Relaxed structures: I41/amd Sn(101) on P63/mmc Ru2B3(10-10)

4 cells of Sn(101) on 2 of Ru2B3(10-10), with [010] along [1-210]; the film is strained by −0.4% and −4.0% in the plane and +2.8% along its normal. The learned potential PET-MAD placed the film on the substrate, for up to three pairs of terminations. DFT then relaxed up to 6 Å on each side of the interface, with the rest of the substrate held and the rest of the film rigid, and the same atoms of each slab alone.

The interface (B60Ru40Sn40), relaxed in r2SCAN+rVV10:
140
Lattice="5.814 0 0 0 12.7603 0 0 0 38.4" pbc="T T F"
Ru 0 1.749 6.801
Ru 2.907 1.749 6.801
Ru 0 4.63 6.798
Ru 2.907 4.63 6.798
B 0 6.754 6.769
B 2.907 6.754 6.769
B 0.003 9.571 6.789
B 2.91 9.571 6.789
B 0.002 12.387 6.771
B 2.909 12.387 6.771
B 1.455 3.19 7.338
B 4.362 3.19 7.338
B 1.455 0.349 7.413
B 4.362 0.349 7.413
B 1.454 6.03 7.413
B 4.361 6.03 7.413
Ru 1.456 8.182 7.483
Ru 4.363 8.182 7.483
Ru 1.454 10.957 7.485
Ru 4.361 10.957 7.485
Ru 1.453 1.782 9.176
Ru 4.36 1.782 9.176
Ru 1.453 4.598 9.176
Ru 4.36 4.598 9.176
B 1.453 6.778 9.158
B 4.36 6.778 9.158
B 1.454 9.569 9.19
B 4.361 9.569 9.19
B 1.454 12.365 9.159
B 4.361 12.365 9.159
B 0.001 0.384 9.998
B 2.908 0.384 9.998
B 0 3.191 10.002
B 2.907 3.191 10.002
B 0 5.998 9.998
B 2.907 5.998 9.998
Ru 0.001 8.17 10.021
Ru 2.908 8.17 10.021
Ru 0 10.968 10.022
Ru 2.907 10.968 10.022
Ru 0 1.786 11.677
Ru 2.907 1.786 11.677
Ru 0 4.594 11.677
Ru 2.907 4.594 11.677
B 0 6.772 11.677
B 2.907 6.772 11.677
B 0 9.57 11.677
B 2.907 9.57 11.677
B 0 12.368 11.677
B 2.907 12.368 11.677
B 1.454 0.392 12.516
B 4.361 0.392 12.516
B 1.454 3.19 12.516
B 4.361 3.19 12.516
B 1.454 5.988 12.516
B 4.361 5.988 12.516
Ru 1.454 8.166 12.516
Ru 4.361 8.166 12.516
Ru 1.454 10.974 12.516
Ru 4.361 10.974 12.516
Ru 1.456 1.787 14.188
Ru 4.359 1.787 14.188
Ru 1.455 4.591 14.186
Ru 4.359 4.591 14.186
B 1.457 6.775 14.193
B 4.358 6.775 14.193
B 1.456 9.571 14.202
B 4.359 9.571 14.202
B 1.456 12.366 14.196
B 4.358 12.366 14.196
B 0 0.386 15.033
B 2.907 0.39 15.046
B 0 3.186 14.994
B 2.907 3.189 15.025
B 0 5.996 15.024
B 2.907 5.988 15.041
Ru 0 8.168 15.017
Ru 2.907 8.164 15.023
Ru 0 10.974 15.02
Ru 2.907 10.976 15.024
Ru 0 1.797 16.71
Ru 2.907 1.798 16.747
Ru 0 4.585 16.703
Ru 2.907 4.582 16.743
B 0.001 6.766 16.724
B 2.907 6.755 16.738
B 0 12.376 16.735
B 2.907 12.384 16.744
B 0.001 9.566 16.765
B 2.908 9.565 16.761
B 1.445 0.399 17.505
B 4.37 0.399 17.504
B 1.44 3.191 17.477
B 4.375 3.192 17.475
B 1.446 5.982 17.479
B 4.368 5.982 17.478
Ru 1.45 8.112 17.52
Ru 4.365 8.112 17.519
Ru 1.453 11.017 17.519
Ru 4.362 11.017 17.519
Sn 0.003 4.599 19.526
Sn 2.909 1.535 19.613
Sn 0.002 1.693 19.578
Sn 2.91 4.795 19.68
Sn 2.908 7.706 19.819
Sn 0.001 8.147 19.918
Sn 0.001 10.96 19.857
Sn 2.908 11.391 19.872
Sn 2.906 3.182 22.339
Sn 5.813 6.373 22.337
Sn 2.908 9.526 22.27
Sn 0.001 12.681 22.325
Sn 2.908 0.232 23
Sn 5.813 3.401 22.976
Sn 2.906 6.586 23.039
Sn 0.001 9.776 23.037
Sn 0.001 1.374 25.216
Sn 2.909 4.564 25.216
Sn 0.001 7.755 25.216
Sn 2.909 10.945 25.216
Sn 2.908 1.621 25.808
Sn 0.001 4.812 25.808
Sn 2.908 8.002 25.808
Sn 0.001 11.192 25.808
Sn 5.813 2.844 28.076
Sn 2.906 6.034 28.076
Sn 5.813 9.224 28.076
Sn 2.906 12.414 28.076
Sn 2.904 3.092 28.71
Sn 5.811 6.282 28.71
Sn 2.904 9.472 28.71
Sn 5.811 12.662 28.71
Sn 2.904 0.824 30.91
Sn 5.811 4.014 30.91
Sn 2.904 7.204 30.91
Sn 5.811 10.394 30.91
Sn 5.807 0.684 31.624
Sn 2.9 3.874 31.624
Sn 5.807 7.064 31.624
Sn 2.9 10.254 31.624

The strained slab of I41/amd Sn(101) alone (Sn40), relaxed in r2SCAN+rVV10:
40
Lattice="5.814 0 0 0 12.7603 0 0 0 25.6" pbc="T T F"
Sn 2.911 2.297 6.628
Sn 0.003 5.59 6.643
Sn 2.909 8.807 6.62
Sn 0.002 11.874 6.618
Sn 0.003 2.123 7.435
Sn 2.91 5.291 7.426
Sn 0.001 8.55 7.416
Sn 2.909 11.774 7.427
Sn 0.004 12.535 9.539
Sn 2.912 2.973 9.552
Sn 0.004 6.173 9.571
Sn 2.91 9.357 9.552
Sn 2.91 0.09 10.268
Sn 0.004 3.286 10.266
Sn 2.911 6.476 10.261
Sn 0.003 9.656 10.26
Sn 0.006 1.325 12.511
Sn 2.913 4.516 12.511
Sn 0.006 7.706 12.511
Sn 2.913 10.896 12.511
Sn 2.912 1.573 13.103
Sn 0.005 4.763 13.103
Sn 2.912 7.953 13.103
Sn 0.005 11.143 13.103
Sn 0.003 2.795 15.371
Sn 2.91 5.985 15.371
Sn 0.003 9.175 15.371
Sn 2.91 12.365 15.371
Sn 2.908 3.043 16.005
Sn 0.001 6.233 16.005
Sn 2.908 9.423 16.005
Sn 0.001 12.613 16.005
Sn 2.908 0.775 18.206
Sn 0.001 3.965 18.206
Sn 2.908 7.155 18.206
Sn 0.001 10.345 18.206
Sn 5.811 0.635 18.919
Sn 2.904 3.825 18.919
Sn 5.811 7.015 18.919
Sn 2.904 10.205 18.919
